Relaxed crystal structures

Cr3C2 (Pnma), relaxed in PBE:
{"group": "Pnma", "cell": {"a": 5.48, "b": 2.788, "c": 11.462}, "sites": [["Cr", "4c", 0.0162, 0.25, 0.4032], ["Cr", "4c", 0.186, 0.25, 0.7737], ["Cr", "4c", 0.8676, 0.25, 0.9315], ["C", "4c", 0.0988, 0.25, 0.2028], ["C", "4c", 0.238, 0.25, 0.9515]]}

CrN (Pmmn), relaxed in PBE:
{"group": "Pmmn", "origin": 2, "cell": {"a": 2.996, "b": 4.089, "c": 2.857}, "sites": [["Cr", "2a", 0.25, 0.25, 0.2056], ["N", "2b", 0.25, 0.75, 0.2847]]}

CrN2 (P63/mmc), relaxed in PBE:
{"group": "P6_3/mmc", "cell": {"a": 2.729, "c": 7.368}, "sites": [["Cr", "2c", "1/3", "2/3", 0.25], ["N", "4e", 0, 0, 0.0909]]}

CrN (P-6m2), relaxed in PBE:
{"group": "P-6m2", "cell": {"a": 2.677, "c": 2.594}, "sites": [["Cr", "1a", 0, 0, 0], ["N", "1d", "1/3", "2/3", 0.5]]}

CrN (P63/mmc), relaxed in PBE:
{"group": "P6_3/mmc", "cell": {"a": 2.717, "c": 5.128}, "sites": [["Cr", "2a", 0, 0, 0], ["N", "2c", "1/3", "2/3", 0.25]]}

CrN (P63/mmc), no spin, relaxed in PBE:
{"group": "P6_3/mmc", "cell": {"a": 2.7, "c": 5.135}, "sites": [["Cr", "2a", 0, 0, 0], ["N", "2c", "1/3", "2/3", 0.25]]}

Cr2CN (P-6m2), relaxed in PBE:
{"group": "P-6m2", "cell": {"a": 2.688, "c": 5.197}, "sites": [["Cr", "2g", 0, 0, 0.2505], ["C", "1c", "1/3", "2/3", 0], ["N", "1d", "1/3", "2/3", 0.5]]}

CrC (P-6m2), relaxed in PBE:
{"group": "P-6m2", "cell": {"a": 2.702, "c": 2.618}, "sites": [["Cr", "1a", 0, 0, 0], ["C", "1d", "1/3", "2/3", 0.5]]}

MnCr2CN2 (P3m1), relaxed in PBE:
{"group": "P3m1", "cell": {"a": 2.675, "c": 7.756}, "sites": [["Mn", "1a", 0, 0, 0], ["Cr", "1a", 0, 0, 0.3333], ["Cr", "1a", 0, 0, 0.6691], ["C", "1b", "1/3", "2/3", 0.1663], ["N", "1b", "1/3", "2/3", 0.5016], ["N", "1b", "1/3", "2/3", 0.8316]]}

CrN (P63/mmc), relaxed in PBE:
{"group": "P6_3/mmc", "cell": {"a": 2.685, "c": 10.334}, "sites": [["Cr", "2a", 0, 0, 0], ["Cr", "2b", 0, 0, 0.25], ["N", "4f", "1/3", "2/3", 0.1264]]}

Cr4CN3 (P-6m2), relaxed in PBE:
{"group": "P-6m2", "cell": {"a": 5.372, "c": 2.589}, "sites": [["C", "1a", 0, 0, 0], ["N", "3j", 0.5002, 0.4998, 0], ["Cr", "3k", 0.1675, 0.8325, 0.5], ["Cr", "1f", "2/3", "1/3", 0.5]]}

Cr2N (P-31m), relaxed in PBE:
{"group": "P-31m", "cell": {"a": 4.774, "c": 4.462}, "sites": [["Cr", "6k", 0.3308, 0, 0.2489], ["N", "1a", 0, 0, 0], ["N", "2d", "1/3", "2/3", 0.5]]}

Cr2N (P-31m), no spin, relaxed in PBE:
{"group": "P-31m", "cell": {"a": 4.772, "c": 4.402}, "sites": [["Cr", "6k", 0.3257, 0, 0.2538], ["N", "1a", 0, 0, 0], ["N", "2d", "1/3", "2/3", 0.5]]}
